Relaxed surfaces of Mn3N2 (I4/mmm)

Miller indices refer to the conventional cell with roughly a = 2.9 Å, c = 12.1 Å. A slab's termination, or an adsorbate's site, needn't be the most stable one. Unless it was free, the lattice is the bulk crystal's, which may come from another functional.

A (001) slab with H added as an adsorbate (1 H, 30 Mn and 20 N atoms, net moment 0.5 μB), relaxed in r2SCAN with the first 25 atoms held:
51
Lattice="2.9623 5.9245 0 -5.9245 2.9623 0 0 0 24.3227" pbc="T T F"
N 0 0 5.967
Mn -1.481 1.481 5.99
N -2.962 2.962 5.967
N 0 2.962 5.967
Mn -4.443 4.443 5.99
Mn -1.481 4.443 5.99
Mn 1.481 4.443 5.99
N -2.962 5.925 5.967
N 0 5.925 5.967
Mn -1.481 7.406 5.99
Mn 0 0 7.9
Mn -2.962 2.962 7.9
Mn 0 2.962 7.9
Mn -2.962 5.925 7.9
Mn 0 5.925 7.9
N 0 0 9.838
N -2.962 2.962 9.838
N 0 2.962 9.838
N -2.962 5.925 9.838
N 0 5.925 9.838
Mn -1.481 1.481 9.897
Mn -4.443 4.443 9.897
Mn -1.481 4.443 9.897
Mn 1.481 4.443 9.897
Mn -1.481 7.406 9.897
Mn -0.002 0 11.944
Mn -2.962 2.964 11.944
Mn 0 2.962 11.931
Mn -2.963 5.923 11.944
Mn 0.002 5.924 11.944
N -1.484 1.483 11.979
N -4.445 4.44 11.979
N -1.48 4.446 11.979
N 1.484 4.442 11.979
N -1.481 7.406 12.035
Mn -1.49 1.492 13.907
Mn -4.454 4.434 13.907
Mn 1.49 4.433 13.907
Mn -1.47 4.452 13.907
Mn -1.481 7.406 13.963
Mn -0.048 0.049 15.754
N -1.494 1.496 15.835
Mn -2.913 3.01 15.755
Mn 0 2.962 15.791
N -4.458 4.43 15.835
N 1.494 4.428 15.835
N -1.466 4.456 15.835
Mn -3.011 5.876 15.754
Mn 0.048 5.875 15.756
N -1.48 7.405 15.987
H -1.483 7.407 17.01

A (001) slab with N added as an adsorbate (30 Mn and 21 N atoms, net moment 0.9 μB), relaxed in r2SCAN with the first 25 atoms held:
51
Lattice="2.9623 5.9245 0 -5.9245 2.9623 0 0 0 24.3227" pbc="T T F"
N 0 0 5.967
Mn -1.481 1.481 5.99
N -2.962 2.962 5.967
N 0 2.962 5.967
Mn -4.443 4.443 5.99
Mn -1.481 4.443 5.99
Mn 1.481 4.443 5.99
N -2.962 5.925 5.967
N 0 5.925 5.967
Mn -1.481 7.406 5.99
Mn 0 0 7.9
Mn -2.962 2.962 7.9
Mn 0 2.962 7.9
Mn -2.962 5.925 7.9
Mn 0 5.925 7.9
N 0 0 9.838
N -2.962 2.962 9.838
N 0 2.962 9.838
N -2.962 5.925 9.838
N 0 5.925 9.838
Mn -1.481 1.481 9.897
Mn -4.443 4.443 9.897
Mn -1.481 4.443 9.897
Mn 1.481 4.443 9.897
Mn -1.481 7.406 9.897
Mn -2.965 2.963 11.942
Mn 0 2.963 11.94
Mn -2.962 5.92 11.94
Mn 0.002 5.923 11.928
Mn -2.96 8.884 11.928
N -1.479 1.476 12.009
N -4.451 4.443 11.99
N -1.481 4.439 11.981
N 1.487 4.448 11.978
N -1.478 7.404 11.997
Mn -1.492 1.461 13.943
Mn -4.492 4.425 13.931
Mn -1.47 4.45 13.915
Mn 1.507 4.474 13.91
Mn -1.456 7.394 13.945
Mn -3.019 3.026 15.788
Mn 0.049 2.993 15.775
N 1.517 4.341 15.821
N -1.498 4.444 15.831
Mn -2.944 5.89 15.806
N -1.493 1.779 15.914
N -4.484 4.415 15.863
N -1.431 7.361 15.874
Mn -0.003 5.819 15.983
Mn -2.935 8.749 16.009
N -1.468 0.816 16.843

A (001) slab (30 Mn and 20 N atoms), relaxed in r2SCAN with the first 25 atoms held:
50
Lattice="2.9623 5.9245 0 -5.9245 2.9623 0 0 0 24.3227" pbc="T T F"
N 0 0 5.967
Mn -1.481 1.481 5.99
N -2.962 2.962 5.967
N 0 2.962 5.967
Mn -4.443 4.443 5.99
Mn -1.481 4.443 5.99
Mn 1.481 4.443 5.99
N -2.962 5.925 5.967
N 0 5.925 5.967
Mn -1.481 7.406 5.99
Mn 0 0 7.9
Mn -2.962 2.962 7.9
Mn 0 2.962 7.9
Mn -2.962 5.925 7.9
Mn 0 5.925 7.9
N 0 0 9.838
N -2.962 2.962 9.838
N 0 2.962 9.838
N -2.962 5.925 9.838
N 0 5.925 9.838
Mn -1.481 1.481 9.897
Mn -4.443 4.443 9.897
Mn -1.481 4.443 9.897
Mn 1.481 4.443 9.897
Mn -1.481 7.406 9.897
Mn 0 0 11.934
Mn -2.962 2.962 11.934
Mn 0 2.962 11.934
Mn -2.962 5.924 11.934
Mn 0 5.924 11.933
N -1.481 1.481 11.989
N -4.444 4.443 11.989
N -1.481 4.443 11.989
N 1.481 4.443 11.989
N -1.481 7.406 11.989
Mn -1.483 1.479 13.929
Mn -4.444 4.445 13.929
Mn -1.48 4.442 13.929
Mn 1.483 4.443 13.929
Mn -1.481 7.406 13.929
Mn 0 0 15.837
Mn -2.962 2.962 15.839
Mn 0 2.962 15.839
Mn -2.962 5.925 15.838
Mn 0 5.925 15.837
N -1.481 1.482 15.862
N -4.442 4.443 15.862
N -1.482 4.442 15.861
N 1.481 4.442 15.862
N -1.48 7.406 15.862

A (001) slab with C added as an adsorbate (1 C, 30 Mn and 20 N atoms, net moment 1.7 μB), relaxed in r2SCAN with the first 25 atoms held:
51
Lattice="2.9623 5.9245 0 -5.9245 2.9623 0 0 0 24.3227" pbc="T T F"
N 0 0 5.967
Mn -1.481 1.481 5.99
N -2.962 2.962 5.967
N 0 2.962 5.967
Mn -4.443 4.443 5.99
Mn -1.481 4.443 5.99
Mn 1.481 4.443 5.99
N -2.962 5.925 5.967
N 0 5.925 5.967
Mn -1.481 7.406 5.99
Mn 0 0 7.9
Mn -2.962 2.962 7.9
Mn 0 2.962 7.9
Mn -2.962 5.925 7.9
Mn 0 5.925 7.9
N 0 0 9.838
N -2.962 2.962 9.838
N 0 2.962 9.838
N -2.962 5.925 9.838
N 0 5.925 9.838
Mn -1.481 1.481 9.897
Mn -4.443 4.443 9.897
Mn -1.481 4.443 9.897
Mn 1.481 4.443 9.897
Mn -1.481 7.406 9.897
Mn -2.962 2.96 11.943
Mn -0.001 2.961 11.941
Mn -2.962 5.922 11.938
Mn 0 5.922 11.927
Mn -2.96 8.884 11.926
N -1.48 1.479 11.999
N -4.451 4.441 11.99
N -1.479 4.437 11.992
N 1.483 4.449 11.973
N -1.478 7.406 11.998
Mn -1.481 1.427 13.934
Mn -4.468 4.424 13.932
Mn -1.477 4.448 13.932
Mn 1.491 4.461 13.908
Mn -1.468 7.393 13.945
Mn -3.014 3.021 15.842
Mn 0.05 3.006 15.844
N 1.511 4.375 15.812
Mn -2.952 5.913 15.829
N -1.493 1.662 15.937
N -4.448 4.451 15.864
N -1.5 4.45 15.862
N -1.474 7.368 15.88
Mn -0.028 5.874 15.988
Mn -2.935 8.814 15.992
C -1.476 0.851 16.986

A (001) slab with O added as an adsorbate (30 Mn, 20 N and 1 O atoms, net moment 1.6 μB), relaxed in r2SCAN with the first 25 atoms held:
51
Lattice="2.9623 5.9245 0 -5.9245 2.9623 0 0 0 24.3227" pbc="T T F"
N 0 0 5.967
Mn -1.481 1.481 5.99
N -2.962 2.962 5.967
N 0 2.962 5.967
Mn -4.443 4.443 5.99
Mn -1.481 4.443 5.99
Mn 1.481 4.443 5.99
N -2.962 5.925 5.967
N 0 5.925 5.967
Mn -1.481 7.406 5.99
Mn 0 0 7.9
Mn -2.962 2.962 7.9
Mn 0 2.962 7.9
Mn -2.962 5.925 7.9
Mn 0 5.925 7.9
N 0 0 9.838
N -2.962 2.962 9.838
N 0 2.962 9.838
N -2.962 5.925 9.838
N 0 5.925 9.838
Mn -1.481 1.481 9.897
Mn -4.443 4.443 9.897
Mn -1.481 4.443 9.897
Mn 1.481 4.443 9.897
Mn -1.481 7.406 9.897
Mn 0 0 11.918
Mn -2.961 2.962 11.937
Mn 0 2.963 11.937
Mn -2.963 5.924 11.937
Mn -0.001 5.925 11.937
N -1.48 1.48 11.989
N -4.445 4.442 11.989
N -1.481 4.443 11.996
N 1.482 4.445 11.989
N -1.483 7.407 11.989
Mn -1.468 1.462 13.937
Mn -4.462 4.43 13.937
Mn -1.481 4.443 13.946
Mn 1.5 4.457 13.937
Mn -1.495 7.424 13.937
N -1.477 1.471 15.854
Mn -2.972 2.956 15.892
Mn 0.006 2.953 15.892
N -4.453 4.44 15.854
N -1.481 4.443 15.876
N 1.491 4.447 15.854
Mn -2.968 5.934 15.892
Mn 0.009 5.931 15.892
N -1.485 7.415 15.854
Mn 0 0 16.247
O 0 0 17.87

A (001) slab with Mn2N2 beyond the crystal's formula (8 Mn and 6 N atoms), relaxed in r2SCAN:
14
Lattice="2.9623 0 0 0 2.9623 0 0 0 28.4971" pbc="T T F"
N 0 0 7.129
Mn 1.481 1.481 7.15
Mn 0 0 9.185
N 1.481 1.481 9.294
Mn 1.481 1.481 11.227
Mn 0 0 13.244
N 1.481 1.481 13.165
N 0 0 15.333
Mn 1.481 1.481 15.253
Mn 0 0 17.271
N 0 0 19.203
Mn 1.481 1.481 19.313
Mn 0 0 21.349
N 1.481 1.481 21.37

A (001) slab with Mn2 beyond the crystal's formula (8 Mn and 4 N atoms), relaxed in r2SCAN:
12
Lattice="2.9623 0 0 0 2.9623 0 0 0 28.4971" pbc="T T F"
Mn 0 0 7.738
N 1.481 1.481 7.711
Mn 1.481 1.481 9.631
Mn 0 0 11.207
N 0 0 13.131
Mn 1.481 1.481 13.224
Mn 0 0 15.248
N 1.481 1.481 15.341
Mn 1.481 1.481 17.264
Mn 0 0 18.84
Mn 1.481 1.481 20.733
N 0 0 20.76

A (001) slab with Mn beyond the crystal's formula (16 Mn and 10 N atoms), relaxed in r2SCAN:
26
Lattice="4.1893 0 0 0 4.1893 0 0 0 28.4971" pbc="T T F"
Mn 0 0 7.189
Mn 2.095 2.095 7.249
N 2.095 0 7.257
N 0 2.095 7.257
Mn 2.095 0 9.286
Mn 0 2.095 9.286
N 2.095 2.095 9.341
Mn 0 0 11.198
Mn 2.095 2.095 11.242
N 0 0 13.133
Mn 0 2.095 13.231
N 2.095 2.095 13.176
Mn 2.095 0 13.254
Mn 0 0 15.239
N 0 2.095 15.318
Mn 2.095 2.095 15.263
N 2.095 0 15.361
Mn 2.095 0 17.295
Mn 0 2.095 17.252
Mn 0 0 19.208
N 0 2.095 19.152
Mn 2.095 2.095 19.207
N 0 0 21.236
Mn 0 2.095 21.244
N 2.095 2.095 21.236
Mn 2.095 0 21.304

A (001) slab with S added as an adsorbate (30 Mn, 20 N and 1 S atoms, net moment 0.1 μB), relaxed in r2SCAN with the first 25 atoms held:
51
Lattice="2.9623 5.9245 0 -5.9245 2.9623 0 0 0 24.3227" pbc="T T F"
N 0 0 5.967
Mn -1.481 1.481 5.99
N -2.962 2.962 5.967
N 0 2.962 5.967
Mn -4.443 4.443 5.99
Mn -1.481 4.443 5.99
Mn 1.481 4.443 5.99
N -2.962 5.925 5.967
N 0 5.925 5.967
Mn -1.481 7.406 5.99
Mn 0 0 7.9
Mn -2.962 2.962 7.9
Mn 0 2.962 7.9
Mn -2.962 5.925 7.9
Mn 0 5.925 7.9
N 0 0 9.838
N -2.962 2.962 9.838
N 0 2.962 9.838
N -2.962 5.925 9.838
N 0 5.925 9.838
Mn -1.481 1.481 9.897
Mn -4.443 4.443 9.897
Mn -1.481 4.443 9.897
Mn 1.481 4.443 9.897
Mn -1.481 7.406 9.897
Mn 0.002 0.003 11.924
Mn -2.963 2.963 11.936
Mn -0.001 2.961 11.941
Mn -2.959 5.923 11.925
Mn 0 5.924 11.938
N -1.482 1.478 11.986
N -4.441 4.445 11.993
N -1.48 4.444 11.993
N 1.483 4.442 12.007
N -1.484 7.408 11.977
Mn -1.481 1.449 13.924
Mn 1.521 4.436 13.929
Mn -4.448 4.456 13.937
Mn -1.485 4.459 13.936
Mn -1.518 7.416 13.911
Mn -0.053 2.926 15.843
Mn -2.963 2.959 15.821
Mn -0.042 5.957 15.824
N -1.436 7.404 15.821
N -1.496 1.501 15.852
N -1.48 4.407 15.869
N 1.333 4.44 15.872
N -4.425 4.455 15.864
Mn -5.875 3.005 15.959
Mn -2.916 5.879 15.961
S 1.825 4.444 17.569

A (001) slab with S added as an adsorbate (30 Mn, 20 N and 1 S atoms, net moment 0.1 μB), relaxed in r2SCAN with the first 25 atoms held:
51
Lattice="2.9623 5.9245 0 -5.9245 2.9623 0 0 0 24.3227" pbc="T T F"
N 0 0 5.967
Mn -1.481 1.481 5.99
N -2.962 2.962 5.967
N 0 2.962 5.967
Mn -4.443 4.443 5.99
Mn -1.481 4.443 5.99
Mn 1.481 4.443 5.99
N -2.962 5.925 5.967
N 0 5.925 5.967
Mn -1.481 7.406 5.99
Mn 0 0 7.9
Mn -2.962 2.962 7.9
Mn 0 2.962 7.9
Mn -2.962 5.925 7.9
Mn 0 5.925 7.9
N 0 0 9.838
N -2.962 2.962 9.838
N 0 2.962 9.838
N -2.962 5.925 9.838
N 0 5.925 9.838
Mn -1.481 1.481 9.897
Mn -4.443 4.443 9.897
Mn -1.481 4.443 9.897
Mn 1.481 4.443 9.897
Mn -1.481 7.406 9.897
Mn -2.96 2.961 11.931
Mn -0.003 2.964 11.931
Mn -2.961 5.927 11.931
Mn 0 5.925 11.936
Mn 2.961 5.922 11.931
N -1.48 1.48 11.991
N -4.443 4.443 11.989
N -1.482 4.445 11.991
N 1.48 4.442 11.991
N -1.48 7.407 11.991
Mn -1.468 1.484 13.933
Mn -4.443 4.443 13.901
Mn -1.494 4.44 13.933
Mn 1.484 4.43 13.933
Mn -1.484 7.419 13.933
N -4.443 4.443 15.835
Mn 0 5.925 15.835
N -1.496 1.467 15.863
Mn -2.929 2.926 15.911
Mn -0.033 2.999 15.911
N -1.466 4.458 15.863
N 1.467 4.459 15.863
Mn 2.926 5.892 15.911
Mn -2.926 5.957 15.911
N -1.467 7.39 15.863
S -4.443 4.443 17.594

A (001) slab with Cl added as an adsorbate (1 Cl, 30 Mn and 20 N atoms, net moment 0.5 μB), relaxed in r2SCAN with the first 25 atoms held:
51
Lattice="2.9623 5.9245 0 -5.9245 2.9623 0 0 0 24.3227" pbc="T T F"
N 0 0 5.967
Mn -1.481 1.481 5.99
N -2.962 2.962 5.967
N 0 2.962 5.967
Mn -4.443 4.443 5.99
Mn -1.481 4.443 5.99
Mn 1.481 4.443 5.99
N -2.962 5.925 5.967
N 0 5.925 5.967
Mn -1.481 7.406 5.99
Mn 0 0 7.9
Mn -2.962 2.962 7.9
Mn 0 2.962 7.9
Mn -2.962 5.925 7.9
Mn 0 5.925 7.9
N 0 0 9.838
N -2.962 2.962 9.838
N 0 2.962 9.838
N -2.962 5.925 9.838
N 0 5.925 9.838
Mn -1.481 1.481 9.897
Mn -4.443 4.443 9.897
Mn -1.481 4.443 9.897
Mn 1.481 4.443 9.897
Mn -1.481 7.406 9.897
Mn 0 0 11.918
Mn -2.963 2.963 11.934
Mn -0.001 2.962 11.934
Mn -2.961 5.925 11.934
Mn 0.001 5.924 11.934
N -1.48 1.476 11.985
N -4.449 4.442 11.985
N -1.481 4.443 11.993
N 1.487 4.445 11.985
N -1.482 7.411 11.985
Mn -1.461 1.458 13.933
Mn -4.466 4.423 13.933
Mn -1.481 4.443 13.942
Mn 1.504 4.464 13.933
Mn -1.501 7.428 13.933
N -1.509 1.509 15.849
N 1.453 4.416 15.849
N -4.415 4.471 15.849
N -1.453 7.378 15.849
Mn -2.974 2.964 15.9
Mn -0.002 2.95 15.9
N -1.481 4.443 15.874
Mn -2.961 5.937 15.9
Mn 0.012 5.923 15.9
Mn 0 0 16.157
Cl 0 0 18.409

A (001) slab with O added as an adsorbate (24 Mn, 16 N and 1 O atoms, net moment 1.3 μB), relaxed in RPBE with the first 28 atoms held:
41
Lattice="5.875 0 0 0 5.875 0 0 0 24.2995" pbc="T T F"
N 0 0 5.971
N 2.937 0 5.971
N 0 2.937 5.971
N 2.937 2.937 5.971
Mn 1.469 1.469 6.071
Mn 4.406 1.469 6.071
Mn 1.469 4.406 6.071
Mn 4.406 4.406 6.071
Mn 0 0 7.902
Mn 2.937 0 7.902
Mn 0 2.937 7.902
Mn 2.937 2.937 7.902
N 0 0 9.843
N 2.937 0 9.843
N 0 2.937 9.843
N 2.937 2.937 9.843
Mn 1.469 1.469 9.852
Mn 4.406 1.469 9.852
Mn 1.469 4.406 9.852
Mn 4.406 4.406 9.852
Mn 0 0 11.947
Mn 2.937 0 11.947
Mn 0 2.937 11.947
Mn 2.937 2.937 11.947
N 1.469 1.469 11.957
N 4.406 1.469 11.957
N 1.469 4.406 11.957
N 4.406 4.406 11.957
Mn 1.476 1.476 13.901
Mn 4.399 1.476 13.901
Mn 1.476 4.399 13.901
Mn 4.399 4.399 13.901
Mn 2.937 0 15.759
N 1.447 1.447 15.816
N 4.428 1.447 15.816
Mn 0 2.937 15.759
Mn 2.937 2.937 15.779
N 1.447 4.428 15.816
N 4.428 4.428 15.816
Mn 0 0 16.282
O 0 0 17.903

A (001) slab with CO added as an adsorbate (1 C, 24 Mn, 16 N and 1 O atoms, net moment 0.6 μB), relaxed in RPBE with the first 28 atoms held:
42
Lattice="5.875 0 0 0 5.875 0 0 0 24.2995" pbc="T T F"
N 0 0 5.971
N 2.937 0 5.971
N 0 2.937 5.971
N 2.937 2.937 5.971
Mn 1.469 1.469 6.071
Mn 4.406 1.469 6.071
Mn 1.469 4.406 6.071
Mn 4.406 4.406 6.071
Mn 0 0 7.902
Mn 2.937 0 7.902
Mn 0 2.937 7.902
Mn 2.937 2.937 7.902
N 0 0 9.843
N 2.937 0 9.843
N 0 2.937 9.843
N 2.937 2.937 9.843
Mn 1.469 1.469 9.852
Mn 4.406 1.469 9.852
Mn 1.469 4.406 9.852
Mn 4.406 4.406 9.852
Mn 0 0 11.947
Mn 2.937 0 11.947
Mn 0 2.937 11.947
Mn 2.937 2.937 11.947
N 1.469 1.469 11.957
N 4.406 1.469 11.957
N 1.469 4.406 11.957
N 4.406 4.406 11.957
Mn 1.431 1.431 13.9
Mn 4.443 1.431 13.899
Mn 1.431 4.443 13.899
Mn 4.443 4.443 13.899
Mn 2.937 -0.001 15.712
Mn -0.001 2.937 15.712
Mn 2.937 2.937 15.703
N 1.481 1.481 15.812
N 4.393 1.481 15.811
N 1.481 4.393 15.811
N 4.393 4.393 15.811
Mn 5.874 5.874 15.923
C 5.874 5.874 17.93
O 5.874 5.874 19.082
